Relaxed structures: K(110) on Zr-ended Zr2SnC(0001) (211 MAX structure)

The metal film is strained to fit the substrate, and the learned potential PET-MAD placed it. DFT then relaxed the substrate's upper half and the film's two nearest planes, with the rest of the film rigid.

The interface (24 C, 24 K, 24 Sn and 48 Zr atoms), relaxed in r2SCAN+rVV10:
120
Lattice="-8.4138 2.9146 0 -6.731 -11.6585 0 0 0 38.2528" pbc="T T F"
Sn -10.097 -9.714 5.5
Sn -6.731 -9.714 5.5
Sn -11.78 -6.799 5.5
Sn -8.414 -6.799 5.5
Sn -5.049 -6.799 5.5
Sn -10.097 -3.885 5.5
Sn -6.731 -3.885 5.5
Sn -3.366 -3.885 5.5
Sn -8.414 -0.97 5.5
Sn -5.049 -0.97 5.5
Sn -1.683 -0.97 5.5
Sn -6.731 1.945 5.5
Zr -8.414 -10.687 8.073
Zr -13.462 -7.773 8.073
Zr -10.096 -7.773 8.073
Zr -6.731 -7.773 8.073
Zr -11.779 -4.858 8.073
Zr -8.414 -4.858 8.073
Zr -5.048 -4.858 8.073
Zr -10.096 -1.943 8.073
Zr -6.731 -1.943 8.073
Zr -3.365 -1.943 8.073
Zr -8.414 0.971 8.073
Zr -5.048 0.971 8.073
C -11.779 -8.744 9.316
C -8.414 -8.744 9.316
C -5.048 -8.744 9.316
C -10.097 -5.829 9.316
C -6.731 -5.829 9.316
C -3.366 -5.829 9.316
C -8.414 -2.914 9.316
C -5.048 -2.914 9.316
C -1.683 -2.914 9.316
C -6.731 0 9.316
C -3.366 0 9.316
C 0 0 9.316
Zr -10.097 -9.715 10.563
Zr -6.731 -9.715 10.563
Zr -11.779 -6.801 10.563
Zr -8.414 -6.801 10.563
Zr -5.048 -6.801 10.563
Zr -10.096 -3.886 10.563
Zr -6.731 -3.886 10.563
Zr -3.365 -3.886 10.563
Zr -8.414 -0.971 10.563
Zr -5.048 -0.971 10.563
Zr -1.683 -0.971 10.563
Zr -6.731 1.943 10.563
Sn -8.425 -10.673 12.96
Sn -13.476 -7.759 12.959
Sn -10.109 -7.756 12.958
Sn -6.74 -7.758 12.959
Sn -11.792 -4.841 12.958
Sn -8.425 -4.838 12.959
Sn -5.056 -4.842 12.962
Sn -10.11 -1.922 12.961
Sn -6.743 -1.925 12.963
Sn -3.376 -1.927 12.964
Sn -8.429 0.99 12.962
Sn -5.063 0.986 12.962
Zr -10.099 -9.718 15.372
Zr -6.729 -9.72 15.382
Zr -11.79 -6.8 15.371
Zr -8.408 -6.802 15.367
Zr -5.046 -6.802 15.383
Zr -10.1 -3.881 15.372
Zr -6.725 -3.887 15.379
Zr -3.366 -3.884 15.388
Zr -8.415 -0.967 15.382
Zr -5.051 -0.972 15.385
Zr -1.682 -0.972 15.387
Zr -6.739 1.943 15.383
C -11.791 -8.741 16.625
C -8.411 -8.745 16.623
C -5.053 -8.744 16.639
C -10.105 -5.826 16.609
C -6.722 -5.833 16.631
C -3.371 -5.826 16.641
C -8.416 -2.91 16.623
C -5.048 -2.917 16.647
C -1.686 -2.913 16.645
C -6.737 0.003 16.64
C -3.369 0.001 16.639
C -0.002 0.001 16.647
Zr -8.428 -10.673 17.845
Zr -10.1 -7.763 17.805
Zr -6.744 -7.772 17.847
Zr -11.77 -4.859 17.841
Zr -8.422 -4.866 17.81
Zr -10.091 -1.952 17.844
Zr -6.739 -1.948 17.846
Zr -5.048 0.986 17.84
Zr -13.46 -7.765 17.859
Zr -5.056 -4.858 17.867
Zr -3.372 -1.932 17.857
Zr -8.419 0.969 17.859
K -10.258 -8.146 21.336
K -4.943 -7.634 21.332
K -8.019 -4.18 21.315
K -2.689 -3.687 21.34
K -5.808 -0.349 21.349
K -0.416 0.141 21.339
K -12.945 -8.343 25.277
K -7.639 -7.891 25.273
K -10.703 -4.449 25.269
K -5.402 -4.001 25.267
K -8.461 -0.567 25.279
K -3.156 -0.113 25.268
K -10.303 -8.191 29.028
K -4.974 -7.705 29.028
K -8.059 -4.305 29.028
K -2.731 -3.819 29.028
K -5.816 -0.419 29.028
K -0.487 0.067 29.028
K -12.968 -8.434 32.777
K -7.639 -7.948 32.777
K -10.724 -4.548 32.777
K -5.395 -4.062 32.777
K -8.48 -0.661 32.777
K -3.151 -0.176 32.777

The strained film alone (24 K atoms), relaxed in r2SCAN+rVV10:
24
Lattice="-8.4138 2.9146 0 -6.731 -11.6585 0 0 0 38.2528" pbc="T T F"
K -10.269 -8.118 21.471
K -4.937 -7.615 21.478
K -8.044 -4.217 21.458
K -2.702 -3.719 21.485
K -5.792 -0.34 21.475
K -0.447 0.152 21.484
K -12.941 -8.346 25.207
K -7.63 -7.88 25.21
K -10.7 -4.458 25.199
K -5.397 -3.991 25.202
K -8.462 -0.571 25.209
K -3.145 -0.105 25.203
K -10.303 -8.191 29.028
K -4.974 -7.705 29.028
K -8.059 -4.305 29.028
K -2.731 -3.819 29.028
K -5.816 -0.419 29.028
K -0.487 0.067 29.028
K -12.968 -8.434 32.777
K -7.639 -7.948 32.777
K -10.724 -4.548 32.777
K -5.395 -4.062 32.777
K -8.48 -0.661 32.777
K -3.151 -0.176 32.777

The substrate's slab alone (24 C, 24 Sn and 48 Zr atoms), relaxed in r2SCAN+rVV10:
96
Lattice="-8.4138 2.9146 0 -6.731 -11.6585 0 0 0 38.2528" pbc="T T F"
Sn -10.097 -9.714 5.5
Sn -6.731 -9.714 5.5
Sn -11.78 -6.799 5.5
Sn -8.414 -6.799 5.5
Sn -5.049 -6.799 5.5
Sn -10.097 -3.885 5.5
Sn -6.731 -3.885 5.5
Sn -3.366 -3.885 5.5
Sn -8.414 -0.97 5.5
Sn -5.049 -0.97 5.5
Sn -1.683 -0.97 5.5
Sn -6.731 1.945 5.5
Zr -8.414 -10.687 8.073
Zr -13.462 -7.773 8.073
Zr -10.096 -7.773 8.073
Zr -6.731 -7.773 8.073
Zr -11.779 -4.858 8.073
Zr -8.414 -4.858 8.073
Zr -5.048 -4.858 8.073
Zr -10.096 -1.943 8.073
Zr -6.731 -1.943 8.073
Zr -3.365 -1.943 8.073
Zr -8.414 0.971 8.073
Zr -5.048 0.971 8.073
C -11.779 -8.744 9.316
C -8.414 -8.744 9.316
C -5.048 -8.744 9.316
C -10.097 -5.829 9.316
C -6.731 -5.829 9.316
C -3.366 -5.829 9.316
C -8.414 -2.914 9.316
C -5.048 -2.914 9.316
C -1.683 -2.914 9.316
C -6.731 0 9.316
C -3.366 0 9.316
C 0 0 9.316
Zr -10.097 -9.715 10.563
Zr -6.731 -9.715 10.563
Zr -11.779 -6.801 10.563
Zr -8.414 -6.801 10.563
Zr -5.048 -6.801 10.563
Zr -10.096 -3.886 10.563
Zr -6.731 -3.886 10.563
Zr -3.365 -3.886 10.563
Zr -8.414 -0.971 10.563
Zr -5.048 -0.971 10.563
Zr -1.683 -0.971 10.563
Zr -6.731 1.943 10.563
Sn -8.414 -10.687 12.969
Sn -13.462 -7.772 12.969
Sn -10.097 -7.772 12.969
Sn -6.731 -7.772 12.969
Sn -11.779 -4.858 12.969
Sn -8.414 -4.858 12.969
Sn -5.048 -4.858 12.969
Sn -10.096 -1.943 12.969
Sn -6.731 -1.943 12.969
Sn -3.365 -1.943 12.969
Sn -8.414 0.972 12.969
Sn -5.048 0.972 12.969
Zr -10.098 -9.72 15.391
Zr -6.732 -9.72 15.391
Zr -11.781 -6.805 15.391
Zr -8.415 -6.805 15.391
Zr -5.05 -6.805 15.391
Zr -10.098 -3.89 15.391
Zr -6.732 -3.89 15.391
Zr -3.367 -3.89 15.391
Zr -8.415 -0.976 15.391
Zr -5.05 -0.976 15.391
Zr -1.684 -0.976 15.391
Zr -6.732 1.939 15.391
C -11.781 -8.748 16.645
C -8.415 -8.748 16.645
C -5.05 -8.748 16.645
C -10.098 -5.834 16.645
C -6.732 -5.834 16.645
C -11.781 -2.919 16.645
C -8.415 -2.919 16.645
C -5.05 -2.919 16.645
C -1.684 -2.919 16.645
C -6.732 -0.004 16.645
C -3.367 -0.004 16.645
C -8.415 2.91 16.645
Zr -8.415 -10.691 17.868
Zr -13.464 -7.777 17.868
Zr -10.098 -7.777 17.868
Zr -6.733 -7.777 17.868
Zr -11.781 -4.862 17.868
Zr -8.415 -4.862 17.868
Zr -5.05 -4.862 17.868
Zr -10.098 -1.947 17.868
Zr -6.733 -1.947 17.868
Zr -3.367 -1.947 17.868
Zr -8.415 0.967 17.868
Zr -5.05 0.967 17.868

The strained film alone (24 K atoms), relaxed in r2SCAN+rVV10:
24
Lattice="-8.4138 2.9146 0 -6.731 -11.6585 0 0 0 38.2528" pbc="T T F"
K -10.275 -8.183 20.125
K -4.946 -7.698 20.125
K -8.031 -4.297 20.125
K -2.702 -3.811 20.125
K -5.788 -0.411 20.125
K -0.459 0.075 20.125
K -12.939 -8.426 23.874
K -7.611 -7.94 23.874
K -10.696 -4.54 23.874
K -5.367 -4.054 23.874
K -8.452 -0.654 23.874
K -3.123 -0.168 23.874
K -10.275 -8.183 27.622
K -4.946 -7.698 27.622
K -8.031 -4.297 27.622
K -2.702 -3.811 27.622
K -5.788 -0.411 27.622
K -0.459 0.075 27.622
K -12.939 -8.426 31.371
K -7.611 -7.94 31.371
K -10.696 -4.54 31.371
K -5.367 -4.054 31.371
K -8.452 -0.654 31.371
K -3.123 -0.168 31.371
